Relaxed structures from a DFT study of the L12 Al3Sc(111) / 8.1 N atoms per nm² / L12 Al3Sc(111) junction

They can include metastable forms and reference structures, such as a clean host or a free molecule. Learned potentials proposed many of the starting structures, and made any amorphous part.

The stack (Al90N7Sc30), relaxed in r2SCAN under constraints:
127
Lattice="10.0101 0 0 -5.005 8.669 0 0 0 35" pbc="T T F"
Al 1.668 0 6.5
Sc 6.673 0 6.5
Al -0.834 1.445 6.5
Al 4.171 1.445 6.5
Sc 1.668 2.89 6.5
Al 6.673 2.89 6.5
Al -0.834 4.335 6.5
Al 4.171 4.335 6.5
Sc -3.337 5.779 6.5
Al 1.668 5.779 6.5
Al -0.834 7.224 6.5
Al 4.171 7.224 6.5
Sc 3.337 0 8.859
Al 8.342 0 8.859
Al 0.834 1.445 8.859
Al 5.839 1.445 8.859
Sc -1.668 2.89 8.859
Al 3.337 2.89 8.859
Al 0.834 4.335 8.859
Al 5.839 4.335 8.859
Al -1.668 5.779 8.859
Sc 3.337 5.779 8.859
Al -4.171 7.224 8.859
Al 0.834 7.224 8.859
Sc 0 0 11.245
Al 4.999 0.005 11.231
Al 2.511 1.441 11.232
Al 7.507 1.454 11.231
Al 0.001 2.89 11.206
Al 2.512 4.338 11.232
Al 7.507 4.325 11.231
Sc 0 5.779 11.245
Al 4.999 5.774 11.231
Al -2.502 7.222 11.206
Al 2.503 7.226 11.206
Sc 5.004 2.89 11.312
Al 1.677 0.006 13.565
Al 9.167 1.45 13.565
Sc 1.668 2.89 13.599
Al -0.843 4.329 13.565
Sc -3.334 5.781 13.599
Al 1.677 5.773 13.565
Al -0.832 7.235 13.564
Al 4.173 7.213 13.564
Sc 1.671 8.667 13.6
Al 4.176 1.453 13.695
Al 6.663 2.89 13.698
Al 4.176 4.326 13.695
Sc -1.48 2.89 15.914
Sc 3.244 5.942 15.916
Sc -1.761 8.507 15.916
Al 8.363 0.073 16.005
Al 0.889 1.392 16.006
Al 0.889 4.387 16.006
Al -1.647 5.707 16.005
Al 0.763 7.244 16.005
Al 5.768 7.204 16.005
Al 5.879 1.381 16.1
Al 3.264 2.89 16.099
Al 5.879 4.398 16.1
N 2.497 1.441 17.234
N 7.517 1.441 17.235
N 5.007 2.89 17.234
N -2.493 4.339 17.235
N 2.497 4.339 17.234
N 5.007 5.787 17.234
N 0.002 8.661 17.234
Al 4.136 1.381 18.369
Al 6.751 2.89 18.369
Al 4.136 4.399 18.369
Al 1.652 0.073 18.464
Al 9.126 1.392 18.463
Al -0.884 4.387 18.463
Al 1.652 5.707 18.464
Al -0.759 7.244 18.463
Al 4.246 7.204 18.463
Sc 1.484 2.89 18.554
Sc -3.24 5.942 18.553
Sc 1.765 8.507 18.553
Al 5.839 1.453 20.773
Al 3.351 2.89 20.771
Al 5.839 4.326 20.773
Al 8.337 0.006 20.903
Al 0.847 1.45 20.904
Sc -1.663 2.89 20.869
Al 0.847 4.329 20.904
Al -1.673 5.773 20.903
Sc 3.339 5.781 20.869
Al 0.837 7.235 20.904
Al 5.842 7.213 20.904
Sc -1.666 8.667 20.869
Sc 0.005 0 23.224
Al 5.016 0.005 23.237
Al 7.503 1.441 23.236
Al 2.508 1.454 23.237
Sc 5.01 2.89 23.156
Al 2.508 4.326 23.237
Al 7.503 4.338 23.236
Sc 0.005 5.779 23.224
Al 5.016 5.774 23.237
Al 0.004 2.89 23.263
Al -2.498 7.226 23.263
Al 2.507 7.222 23.263
Al 1.673 0 25.609
Sc 6.678 0 25.609
Al -0.829 1.445 25.609
Al 4.176 1.445 25.609
Sc 1.673 2.89 25.609
Al 6.678 2.89 25.609
Al -0.829 4.335 25.609
Al 4.176 4.335 25.609
Sc -3.332 5.779 25.609
Al 1.673 5.779 25.609
Al -0.829 7.224 25.609
Al 4.176 7.224 25.609
Sc 3.341 0 27.968
Al 8.346 0 27.968
Al 0.839 1.445 27.968
Al 5.844 1.445 27.968
Sc -1.664 2.89 27.968
Al 3.341 2.89 27.968
Al 0.839 4.335 27.968
Al 5.844 4.335 27.968
Al -1.664 5.779 27.968
Sc 3.341 5.779 27.968
Al -4.166 7.224 27.968
Al 0.839 7.224 27.968

The stack (Al90N7Sc30), relaxed in r2SCAN under constraints:
127
Lattice="10.0101 0 0 -5.005 8.669 0 0 0 35" pbc="T T F"
Al 1.668 0 6.5
Sc 6.673 0 6.5
Al -0.834 1.445 6.5
Al 4.171 1.445 6.5
Sc 1.668 2.89 6.5
Al 6.673 2.89 6.5
Al -0.834 4.335 6.5
Al 4.171 4.335 6.5
Sc -3.337 5.779 6.5
Al 1.668 5.779 6.5
Al -0.834 7.224 6.5
Al 4.171 7.224 6.5
Sc 3.337 0 8.859
Al 8.342 0 8.859
Al 0.834 1.445 8.859
Al 5.839 1.445 8.859
Sc -1.668 2.89 8.859
Al 3.337 2.89 8.859
Al 0.834 4.335 8.859
Al 5.839 4.335 8.859
Al -1.668 5.779 8.859
Sc 3.337 5.779 8.859
Al -4.171 7.224 8.859
Al 0.834 7.224 8.859
Sc -0.001 0 11.238
Al 4.996 0.005 11.233
Al 2.512 1.439 11.234
Al 7.509 1.455 11.234
Al 0.007 2.89 11.208
Al 2.512 4.34 11.234
Al 7.509 4.324 11.234
Sc -0.001 5.779 11.238
Al 4.996 5.775 11.233
Al -2.505 7.218 11.207
Al 2.5 7.231 11.207
Sc 5.004 2.89 11.29
Al 1.667 -0.001 13.568
Sc 6.674 0.002 13.61
Al -0.833 1.445 13.568
Sc 1.673 2.89 13.611
Al -0.833 4.335 13.568
Al 1.667 5.78 13.568
Sc 6.674 5.777 13.61
Al -0.834 7.223 13.567
Al 4.171 7.225 13.567
Al 4.165 1.435 13.665
Al 6.685 2.89 13.666
Al 4.165 4.345 13.665
Sc -1.448 2.89 15.94
Sc 3.227 5.969 15.94
Sc -1.778 8.479 15.94
Al 8.363 0.085 16.007
Al 0.898 1.383 16.008
Al 5.888 1.362 16.042
Al 3.241 2.89 16.043
Al 0.898 4.396 16.008
Al 5.888 4.417 16.042
Al -1.647 5.695 16.007
Al 0.751 7.249 16.007
Al 5.756 7.2 16.007
N 5.006 2.89 16.902
N 4.997 0.011 17.25
N 4.997 5.768 17.25
N 2.518 1.443 17.251
N 7.503 1.459 17.252
N 2.518 4.337 17.251
N 7.503 4.321 17.252
Al 4.187 1.471 18.33
Al 6.641 2.89 18.328
Al 4.187 4.308 18.329
Al 1.684 0.054 18.431
Al 9.124 1.429 18.43
Al -0.886 4.35 18.43
Al 1.684 5.725 18.431
Al 4.21 7.184 18.431
Al -0.795 7.264 18.431
Sc 1.493 2.89 18.567
Sc -3.248 5.931 18.567
Sc 1.757 8.517 18.567
Sc 5.007 2.889 20.73
Sc 0.001 -0.001 20.767
Sc 0.001 5.779 20.767
Al 2.5 1.437 20.859
Al 7.515 1.446 20.861
Al -0.052 2.889 20.924
Al -2.495 4.333 20.861
Al 2.5 4.342 20.86
Al 4.999 5.785 20.859
Al 2.528 7.18 20.925
Al -2.477 7.267 20.925
Al -0.006 8.663 20.859
Sc 3.342 0.012 23.22
Al 0.829 1.448 23.221
Al 5.839 1.443 23.2
Al 3.333 2.889 23.2
Sc 8.325 2.889 23.22
Al 0.829 4.331 23.221
Al 5.839 4.336 23.2
Al -1.669 5.784 23.221
Sc 3.342 5.767 23.22
Al -4.167 7.226 23.221
Al 0.839 7.222 23.221
Al 3.336 8.664 23.221
Al 1.666 0 25.595
Sc 6.671 0 25.595
Al 4.169 1.445 25.595
Al 9.174 1.445 25.595
Sc 1.666 2.889 25.595
Al 6.671 2.889 25.595
Al -0.836 4.334 25.595
Al 4.169 4.334 25.595
Al 1.666 5.779 25.595
Sc 6.671 5.779 25.595
Al -0.836 7.224 25.595
Al 4.169 7.224 25.595
Al 5.003 0 27.955
Sc 10.008 0 27.955
Al 2.5 1.445 27.955
Al 7.506 1.445 27.955
Al -0.002 2.889 27.955
Sc 5.003 2.889 27.955
Al 2.5 4.334 27.955
Al 7.506 4.334 27.955
Sc -0.002 5.779 27.955
Al 5.003 5.779 27.955
Al -2.505 7.224 27.955
Al 2.5 7.224 27.955

The stack (Al90N7Sc30), relaxed in r2SCAN under constraints:
127
Lattice="10.0101 0 0 -5.005 8.669 0 0 0 35" pbc="T T F"
Al 1.668 0 6.5
Sc 6.673 0 6.5
Al -0.834 1.445 6.5
Al 4.171 1.445 6.5
Sc 1.668 2.89 6.5
Al 6.673 2.89 6.5
Al -0.834 4.335 6.5
Al 4.171 4.335 6.5
Sc -3.337 5.779 6.5
Al 1.668 5.779 6.5
Al -0.834 7.224 6.5
Al 4.171 7.224 6.5
Sc 3.337 0 8.859
Al 8.342 0 8.859
Al 0.834 1.445 8.859
Al 5.839 1.445 8.859
Sc -1.668 2.89 8.859
Al 3.337 2.89 8.859
Al 0.834 4.335 8.859
Al 5.839 4.335 8.859
Al -1.668 5.779 8.859
Sc 3.337 5.779 8.859
Al -4.171 7.224 8.859
Al 0.834 7.224 8.859
Sc 0.007 0.012 11.235
Al 7.504 1.448 11.234
Sc 4.991 2.89 11.235
Al 7.504 4.331 11.234
Sc 0.007 5.767 11.235
Al 5.007 5.785 11.233
Al -2.496 7.222 11.234
Al 2.509 7.227 11.234
Al 0.002 8.664 11.233
Al 2.505 1.443 11.255
Al -0.001 2.89 11.255
Al 2.505 4.336 11.255
Al 6.623 2.89 13.531
Al -0.806 7.181 13.53
Al 4.199 7.268 13.529
Al 4.18 1.446 13.594
Al 9.176 1.437 13.595
Al -0.835 4.342 13.595
Al 4.18 4.334 13.594
Al 1.664 5.785 13.596
Al -3.341 8.663 13.596
Sc 6.676 0 13.687
Sc 1.672 2.89 13.725
Sc -3.334 5.78 13.687
Sc 8.168 2.89 15.887
Sc 3.428 5.931 15.888
Sc -1.577 8.517 15.888
Al 8.36 0.054 16.024
Al 5.79 1.43 16.025
Al 5.79 4.35 16.025
Al -1.65 5.725 16.024
Al 0.876 7.184 16.024
Al -4.129 7.264 16.024
Al 0.853 1.471 16.125
Al 3.306 2.89 16.127
Al 0.853 4.308 16.125
N 1.663 0.011 17.205
N -0.816 1.443 17.204
N 4.169 1.459 17.203
N -0.816 4.337 17.204
N 4.169 4.321 17.203
N 1.663 5.769 17.205
N 1.672 2.89 17.553
Al 5.03 0.085 18.447
Al 2.554 1.362 18.413
Al 7.574 1.383 18.447
Al -0.093 2.89 18.411
Al -2.436 4.396 18.447
Al 2.554 4.417 18.413
Al 5.03 5.695 18.447
Al -2.583 7.249 18.448
Al 2.422 7.2 18.448
Sc 5.228 2.89 18.514
Sc -0.107 5.969 18.515
Sc 4.899 8.479 18.515
Sc 3.34 0.003 20.845
Al 0.832 1.435 20.789
Sc -1.661 2.89 20.844
Al 3.351 2.89 20.788
Al 0.832 4.345 20.789
Sc 3.34 5.777 20.845
Al 8.344 -0.001 20.887
Al 5.843 1.445 20.887
Al 5.843 4.335 20.887
Al -1.666 5.78 20.887
Al -4.167 7.223 20.888
Al 0.838 7.225 20.888
Al 1.663 0.005 23.221
Sc 6.676 0.001 23.217
Al -0.822 1.439 23.22
Al 4.175 1.455 23.221
Sc 1.67 2.89 23.165
Al 6.683 2.89 23.247
Al -0.822 4.34 23.22
Al 4.175 4.324 23.221
Sc -3.335 5.779 23.217
Al 1.663 5.775 23.221
Al -0.834 7.231 23.247
Al 4.171 7.218 23.247
Sc 0.003 0 25.595
Al 5.008 0 25.595
Al 2.505 1.445 25.595
Al 7.51 1.445 25.595
Al 0.003 2.89 25.595
Sc 5.008 2.89 25.595
Al -2.5 4.335 25.595
Al 2.505 4.335 25.595
Sc 0.003 5.779 25.595
Al 5.008 5.779 25.595
Al -2.5 7.224 25.595
Al 2.505 7.224 25.595
Sc 3.34 0 27.955
Al 8.345 0 27.955
Al 0.837 1.445 27.955
Al 5.842 1.445 27.955
Sc -1.665 2.89 27.955
Al 3.34 2.89 27.955
Al 0.837 4.335 27.955
Al 5.842 4.335 27.955
Al -1.665 5.779 27.955
Sc 3.34 5.779 27.955
Al -4.168 7.224 27.955
Al 0.837 7.224 27.955

The stack (Al90N7Sc30), relaxed in r2SCAN under constraints:
127
Lattice="10.0101 0 0 -5.005 8.669 0 0 0 35" pbc="T T F"
Al 1.668 0 6.5
Sc 6.673 0 6.5
Al -0.834 1.445 6.5
Al 4.171 1.445 6.5
Sc 1.668 2.89 6.5
Al 6.673 2.89 6.5
Al -0.834 4.335 6.5
Al 4.171 4.335 6.5
Sc -3.337 5.779 6.5
Al 1.668 5.779 6.5
Al -0.834 7.224 6.5
Al 4.171 7.224 6.5
Sc 3.337 0 8.859
Al 8.342 0 8.859
Al 0.834 1.445 8.859
Al 5.839 1.445 8.859
Sc -1.668 2.89 8.859
Al 3.337 2.89 8.859
Al 0.834 4.335 8.859
Al 5.839 4.335 8.859
Al -1.668 5.779 8.859
Sc 3.337 5.779 8.859
Al -4.171 7.224 8.859
Al 0.834 7.224 8.859
Al 4.993 0.004 11.223
Al 2.5 1.45 11.22
Al 7.511 1.464 11.229
Al -0.008 2.892 11.237
Al -2.502 4.34 11.214
Al 2.505 4.343 11.232
Al 4.99 5.781 11.22
Al -2.497 7.244 11.232
Al 2.502 7.226 11.205
Sc 10.003 0.007 11.275
Sc 5.005 2.894 11.259
Sc -0.001 5.788 11.263
Al 4.156 1.415 13.564
Sc 1.671 2.881 13.608
Al 6.703 2.9 13.628
Al -0.856 4.296 13.552
Al 1.694 5.773 13.597
Sc 6.662 5.787 13.559
Al 4.148 7.194 13.582
Al -3.281 8.656 13.611
Sc 1.66 8.668 13.561
Al 9.18 1.417 13.707
Al 4.192 4.291 13.669
Al -0.813 7.168 13.707
Al 0.888 1.417 15.924
Al 5.964 1.531 15.89
Al 0.931 4.431 15.896
Al 5.898 4.374 15.891
Al 0.915 7.243 15.883
Al -4.164 7.326 15.906
Al -1.802 5.834 15.997
Sc 3.406 5.809 16.028
Al 3.277 8.642 16.031
Al 3.28 2.956 16.054
Sc 3.462 0.05 16.152
Sc -1.545 2.93 16.164
N 4.486 1.854 17.012
N -0.569 4.779 16.985
N 7.325 1.23 17.255
N 2.305 4.143 17.305
N -2.73 7.042 17.261
N 0.118 1.916 17.604
N 0.12 7.662 17.571
Sc 1.097 5.819 18.41
Al 6.18 5.792 18.381
Al 6.387 0.02 18.525
Sc 1.167 0.081 18.477
Sc 6.119 2.897 18.461
Al 1.364 2.951 18.566
Al 3.708 7.199 18.609
Al 3.663 1.456 18.677
Al 8.651 1.521 18.671
Al -1.397 4.373 18.656
Al 3.686 4.487 18.676
Al -1.386 7.298 18.661
Al 0.362 4.28 20.842
Al 5.383 1.379 20.853
Al 7.857 2.882 20.938
Al 5.411 4.305 20.94
Al 2.839 5.779 20.929
Al 5.381 7.191 20.87
Al -2.134 8.651 20.949
Al 0.419 1.406 21.019
Sc 2.903 2.883 20.981
Sc -2.134 5.778 20.958
Al 0.404 7.178 21.002
Sc 2.908 8.655 20.962
Al 2.058 1.442 23.345
Al 7.061 1.448 23.315
Sc -0.448 2.891 23.29
Al 4.571 2.882 23.321
Al 2.047 4.344 23.316
Al 7.061 4.334 23.334
Al -0.444 5.775 23.323
Sc 4.561 5.769 23.277
Al -2.956 7.234 23.319
Al 2.058 7.219 23.332
Sc -0.444 8.668 23.288
Al 4.571 8.659 23.325
Al 3.723 1.434 25.69
Al 8.728 1.434 25.69
Al 1.221 2.879 25.69
Sc 6.226 2.879 25.69
Al -1.282 4.324 25.69
Al 3.723 4.324 25.69
Sc 1.221 5.769 25.69
Al 6.226 5.769 25.69
Al -1.282 7.214 25.69
Al 3.723 7.214 25.69
Sc -3.784 8.659 25.69
Al 1.221 8.659 25.69
Al 0.387 1.434 28.05
Al 5.392 1.434 28.05
Sc 2.889 2.879 28.05
Al 7.894 2.879 28.05
Al 0.387 4.324 28.05
Al 5.392 4.324 28.05
Sc -2.116 5.769 28.05
Al 2.889 5.769 28.05
Al 0.387 7.214 28.05
Al 5.392 7.214 28.05
Al -2.116 8.659 28.05
Sc 2.889 8.659 28.05

The stack (Al90N7Sc30), relaxed in r2SCAN under constraints:
127
Lattice="10.0101 0 0 -5.005 8.669 0 0 0 35" pbc="T T F"
Al 1.668 0 6.5
Sc 6.673 0 6.5
Al -0.834 1.445 6.5
Al 4.171 1.445 6.5
Sc 1.668 2.89 6.5
Al 6.673 2.89 6.5
Al -0.834 4.335 6.5
Al 4.171 4.335 6.5
Sc -3.337 5.779 6.5
Al 1.668 5.779 6.5
Al -0.834 7.224 6.5
Al 4.171 7.224 6.5
Sc 3.337 0 8.859
Al 8.342 0 8.859
Al 0.834 1.445 8.859
Al 5.839 1.445 8.859
Sc -1.668 2.89 8.859
Al 3.337 2.89 8.859
Al 0.834 4.335 8.859
Al 5.839 4.335 8.859
Al -1.668 5.779 8.859
Sc 3.337 5.779 8.859
Al -4.171 7.224 8.859
Al 0.834 7.224 8.859
Al 5.004 0.001 11.223
Al 2.511 1.437 11.228
Al 7.503 1.442 11.223
Al 0.001 2.885 11.217
Al 2.506 4.338 11.224
Al 7.508 4.328 11.225
Al 5.004 5.782 11.221
Al -2.5 7.219 11.211
Al 2.499 7.233 11.219
Sc 0.005 0.004 11.258
Sc 5.001 2.892 11.276
Sc 0.001 5.771 11.259
Al 1.669 0.005 13.595
Sc 6.658 0.027 13.619
Al -0.827 1.451 13.581
Sc 1.693 2.898 13.594
Al 6.655 2.906 13.62
Al -0.828 4.317 13.616
Al 4.176 4.34 13.622
Sc -3.33 5.791 13.593
Al 1.648 5.785 13.6
Al -0.839 7.226 13.556
Al 4.164 7.244 13.602
Al 4.154 1.442 13.652
Sc 8.367 2.837 15.91
Sc 3.287 5.837 15.884
Sc -1.736 8.524 15.915
Al 0.868 1.454 16.023
Al 0.87 4.264 15.995
Al 5.853 4.375 16.045
Al -1.609 5.709 16.001
Al 0.765 7.213 16.016
Al 5.767 7.219 15.979
Al 3.327 8.659 15.983
Al 5.782 1.415 16.059
Al 3.266 2.846 16.07
N 4.964 2.955 17.062
N 2.447 1.461 17.235
N 7.431 4.348 17.198
N 5.059 5.759 17.224
N 2.316 7.296 17.246
N 0.069 2.819 17.257
N 2.488 4.321 17.415
Al 6.678 0.059 18.432
Al 1.657 2.833 18.412
Al 6.611 2.914 18.442
Al 4.227 4.348 18.378
Al 6.634 5.734 18.438
Al 1.697 5.809 18.447
Al -0.858 1.486 18.493
Sc -0.871 4.325 18.546
Al -0.882 7.194 18.452
Sc 4.197 7.353 18.496
Al -3.255 8.649 18.464
Sc 4.218 1.359 18.558
Al 3.304 2.872 20.81
Al 8.325 2.868 20.844
Al 3.321 5.769 20.784
Sc 0.801 7.19 20.84
Sc 0.819 1.411 20.871
Al 5.808 1.42 20.894
Al 0.821 4.295 20.851
Sc 5.796 4.294 20.86
Al -1.711 5.757 20.852
Al 5.805 7.191 20.86
Al -1.698 8.638 20.866
Al 3.304 8.664 20.864
Al 2.487 1.419 23.229
Sc 7.484 1.428 23.199
Al -0.02 2.872 23.233
Al 4.979 2.863 23.233
Sc 2.488 4.311 23.179
Al 7.485 4.312 23.241
Al -0.019 5.757 23.231
Al 4.975 5.761 23.229
Sc -2.533 7.194 23.198
Al 2.484 7.201 23.222
Al -0.022 8.635 23.245
Al 4.978 8.65 23.244
Sc 4.147 1.422 25.597
Al 9.152 1.422 25.597
Al 1.645 2.867 25.597
Al 6.65 2.867 25.597
Sc -0.858 4.311 25.597
Al 4.147 4.311 25.597
Al 1.645 5.756 25.597
Al 6.65 5.756 25.597
Al -0.858 7.201 25.597
Sc 4.147 7.201 25.597
Al -3.36 8.646 25.597
Al 1.645 8.646 25.597
Sc 0.811 1.422 27.957
Al 5.816 1.422 27.957
Al 3.313 2.867 27.957
Al 8.318 2.867 27.957
Al 0.811 4.311 27.957
Sc 5.816 4.311 27.957
Al -1.692 5.756 27.957
Al 3.313 5.756 27.957
Sc 0.811 7.201 27.957
Al 5.816 7.201 27.957
Al -1.692 8.646 27.957
Al 3.313 8.646 27.957

The stack (Al90N7Sc30), relaxed in r2SCAN under constraints:
127
Lattice="10.0101 0 0 -5.005 8.669 0 0 0 35" pbc="T T F"
Al 1.668 0 6.5
Sc 6.673 0 6.5
Al -0.834 1.445 6.5
Al 4.171 1.445 6.5
Sc 1.668 2.89 6.5
Al 6.673 2.89 6.5
Al -0.834 4.335 6.5
Al 4.171 4.335 6.5
Sc -3.337 5.779 6.5
Al 1.668 5.779 6.5
Al -0.834 7.224 6.5
Al 4.171 7.224 6.5
Sc 3.337 0 8.859
Al 8.342 0 8.859
Al 0.834 1.445 8.859
Al 5.839 1.445 8.859
Sc -1.668 2.89 8.859
Al 3.337 2.89 8.859
Al 0.834 4.335 8.859
Al 5.839 4.335 8.859
Al -1.668 5.779 8.859
Sc 3.337 5.779 8.859
Al -4.171 7.224 8.859
Al 0.834 7.224 8.859
Al 4.994 0.002 11.226
Al 2.502 1.44 11.223
Al 7.51 1.459 11.234
Al -0.007 2.89 11.216
Al -2.502 4.333 11.23
Al 2.506 4.33 11.219
Sc 0.003 5.778 11.25
Al 5.009 5.774 11.229
Al -2.504 7.219 11.213
Al 2.505 7.226 11.211
Sc 10.006 0.006 11.255
Sc 5.005 2.881 11.29
Al 1.666 0.004 13.567
Sc 6.662 0.006 13.587
Al 9.145 1.473 13.607
Sc 1.666 2.888 13.59
Al -0.84 4.319 13.574
Al 4.192 4.293 13.626
Sc -3.317 5.776 13.613
Al 1.658 5.784 13.574
Al -0.825 7.233 13.582
Al 4.177 7.242 13.58
Al 4.168 1.441 13.679
Al 6.677 2.875 13.667
Sc 3.314 5.817 15.821
Sc -1.775 8.541 15.905
Al 8.258 0.042 16.015
Al 0.807 1.394 16.011
Sc -1.563 2.957 15.982
Al 0.867 4.37 16.004
Al -1.524 5.755 16.028
Al 5.762 7.211 15.992
Al 0.845 7.305 16.018
Al 5.842 1.397 16.096
Al 3.224 2.859 16.086
Al 5.821 4.336 16.053
N 2.423 1.412 17.231
N 4.915 2.85 17.231
N 2.486 4.333 17.206
N 5.004 5.758 17.191
N 2.503 7.237 17.232
N 4.984 0.006 17.255
N 7.477 1.474 17.271
Al 4.077 1.382 18.376
Al 6.656 2.894 18.409
Al 4.119 4.379 18.366
Al -0.794 4.491 18.433
Al 1.731 5.768 18.444
Al 4.154 7.15 18.446
Al 1.599 0.021 18.453
Al 9.115 1.407 18.471
Sc -3.238 5.857 18.48
Al -0.796 7.254 18.46
Sc 1.494 2.881 18.558
Sc 1.679 8.651 18.641
Al 5.803 1.504 20.837
Sc -1.674 2.926 20.85
Al 3.322 2.909 20.782
Al 5.818 4.365 20.797
Sc 3.321 0.017 20.873
Al 8.35 0.016 20.882
Al 0.826 1.462 20.898
Al 0.835 4.357 20.88
Al -1.694 5.802 20.889
Sc 3.325 5.785 20.876
Al 0.822 7.234 20.889
Al 5.837 7.204 20.856
Sc -0.008 0.014 23.208
Al 4.991 0.026 23.245
Al 2.487 1.467 23.24
Al 7.492 1.47 23.233
Sc 4.988 2.914 23.173
Al 2.488 4.345 23.238
Al -2.515 4.354 23.234
Sc -0.01 5.802 23.214
Al 5.006 5.794 23.23
Al -2.516 7.239 23.247
Al -0.015 2.91 23.251
Al 2.493 7.244 23.253
Al 1.657 0.02 25.605
Sc 6.663 0.02 25.605
Al -0.845 1.465 25.605
Al 4.16 1.465 25.605
Sc 1.657 2.91 25.605
Al 6.663 2.91 25.605
Al -0.845 4.355 25.605
Al 4.16 4.355 25.605
Sc -3.348 5.8 25.605
Al 1.657 5.8 25.605
Al -0.845 7.245 25.605
Al 4.16 7.245 25.605
Sc 3.326 0.02 27.964
Al 8.331 0.02 27.964
Al 0.823 1.465 27.964
Al 5.828 1.465 27.964
Sc -1.679 2.91 27.964
Al 3.326 2.91 27.964
Al 0.823 4.355 27.964
Al 5.828 4.355 27.964
Al -1.679 5.8 27.964
Sc 3.326 5.8 27.964
Al -4.182 7.245 27.964
Al 0.823 7.245 27.964

The stack (Al90N7Sc30), relaxed in r2SCAN under constraints:
127
Lattice="10.0101 0 0 -5.005 8.669 0 0 0 35" pbc="T T F"
Al 1.668 0 6.5
Sc 6.673 0 6.5
Al -0.834 1.445 6.5
Al 4.171 1.445 6.5
Sc 1.668 2.89 6.5
Al 6.673 2.89 6.5
Al -0.834 4.335 6.5
Al 4.171 4.335 6.5
Sc -3.337 5.779 6.5
Al 1.668 5.779 6.5
Al -0.834 7.224 6.5
Al 4.171 7.224 6.5
Sc 3.337 0 8.859
Al 8.342 0 8.859
Al 0.834 1.445 8.859
Al 5.839 1.445 8.859
Sc -1.668 2.89 8.859
Al 3.337 2.89 8.859
Al 0.834 4.335 8.859
Al 5.839 4.335 8.859
Al -1.668 5.779 8.859
Sc 3.337 5.779 8.859
Al -4.171 7.224 8.859
Al 0.834 7.224 8.859
Al 5.001 0.004 11.234
Al 2.517 1.441 11.229
Al 7.511 1.449 11.232
Al -0.007 2.889 11.196
Al 2.517 4.339 11.226
Al 7.508 4.329 11.231
Al 5.001 5.774 11.228
Al -2.5 7.223 11.208
Al 2.503 7.227 11.206
Sc 0.004 0.002 11.256
Sc 5.019 2.888 11.298
Sc -0.004 5.776 11.256
Sc 1.616 2.894 13.544
Al 1.687 0.01 13.589
Al 9.156 1.45 13.58
Al -0.861 4.329 13.586
Sc -3.333 5.791 13.594
Al 1.68 5.772 13.57
Al -0.834 7.236 13.585
Al 4.176 7.212 13.568
Sc 1.678 8.659 13.601
Al 4.158 1.442 13.688
Al 6.649 2.892 13.734
Al 4.161 4.334 13.677
Sc 3.26 5.968 15.938
Al 8.376 0.07 15.984
Al 0.878 1.344 16.026
Sc -1.46 2.881 15.961
Al 0.869 4.451 16.046
Al -1.65 5.698 16.008
Al 0.775 7.247 15.983
Al 5.772 7.2 16.032
Sc -1.744 8.469 15.977
Al 5.891 1.381 16.117
Sc 3.303 2.893 16.095
Al 5.899 4.409 16.123
N 2.483 1.373 17.315
N 7.498 1.364 17.328
N -2.484 4.339 17.267
N 2.471 4.419 17.308
N 5.02 5.804 17.267
N 0.091 8.645 17.347
N 5.079 2.884 17.401
Al 4.147 1.377 18.437
Al 6.771 2.902 18.426
Al 4.143 4.437 18.421
Al 1.743 8.571 18.429
Al 1.628 0.067 18.507
Al 9.116 1.383 18.512
Al -0.867 4.427 18.482
Al 1.717 5.792 18.515
Al -0.726 7.247 18.528
Al 4.183 7.209 18.505
Sc 1.478 2.902 18.557
Sc -3.232 5.954 18.573
Al 8.297 0.019 20.822
Al 5.869 1.443 20.76
Al 3.355 2.888 20.807
Al 5.866 4.333 20.812
Al 0.875 7.288 20.827
Sc 3.312 0.01 20.916
Al 0.838 1.465 20.92
Sc -1.635 2.941 20.903
Al 0.864 4.365 20.913
Al -1.652 5.801 20.921
Sc 3.381 5.751 20.927
Al 5.831 7.233 20.919
Sc 0.009 0.012 23.23
Al 5.034 0.025 23.239
Al 7.505 1.451 23.233
Sc 5.017 2.907 23.187
Sc 0.02 5.798 23.229
Al 2.514 1.469 23.261
Al 0.01 2.903 23.277
Al 2.513 4.338 23.263
Al -2.495 4.355 23.258
Al 5.029 5.79 23.264
Al -2.485 7.243 23.283
Al 2.51 7.251 23.261
Al 1.681 0.017 25.625
Sc 6.686 0.017 25.625
Al -0.821 1.462 25.625
Al 4.184 1.462 25.625
Sc 1.681 2.906 25.625
Al 6.686 2.906 25.625
Al -0.821 4.351 25.625
Al 4.184 4.351 25.625
Sc -3.324 5.796 25.625
Al 1.681 5.796 25.625
Al -0.821 7.241 25.625
Al 4.184 7.241 25.625
Sc 3.349 0.017 27.984
Al 8.354 0.017 27.984
Al 0.847 1.462 27.984
Al 5.852 1.462 27.984
Sc -1.656 2.906 27.984
Al 3.349 2.906 27.984
Al 0.847 4.351 27.984
Al 5.852 4.351 27.984
Al -1.656 5.796 27.984
Sc 3.349 5.796 27.984
Al -4.158 7.241 27.984
Al 0.847 7.241 27.984
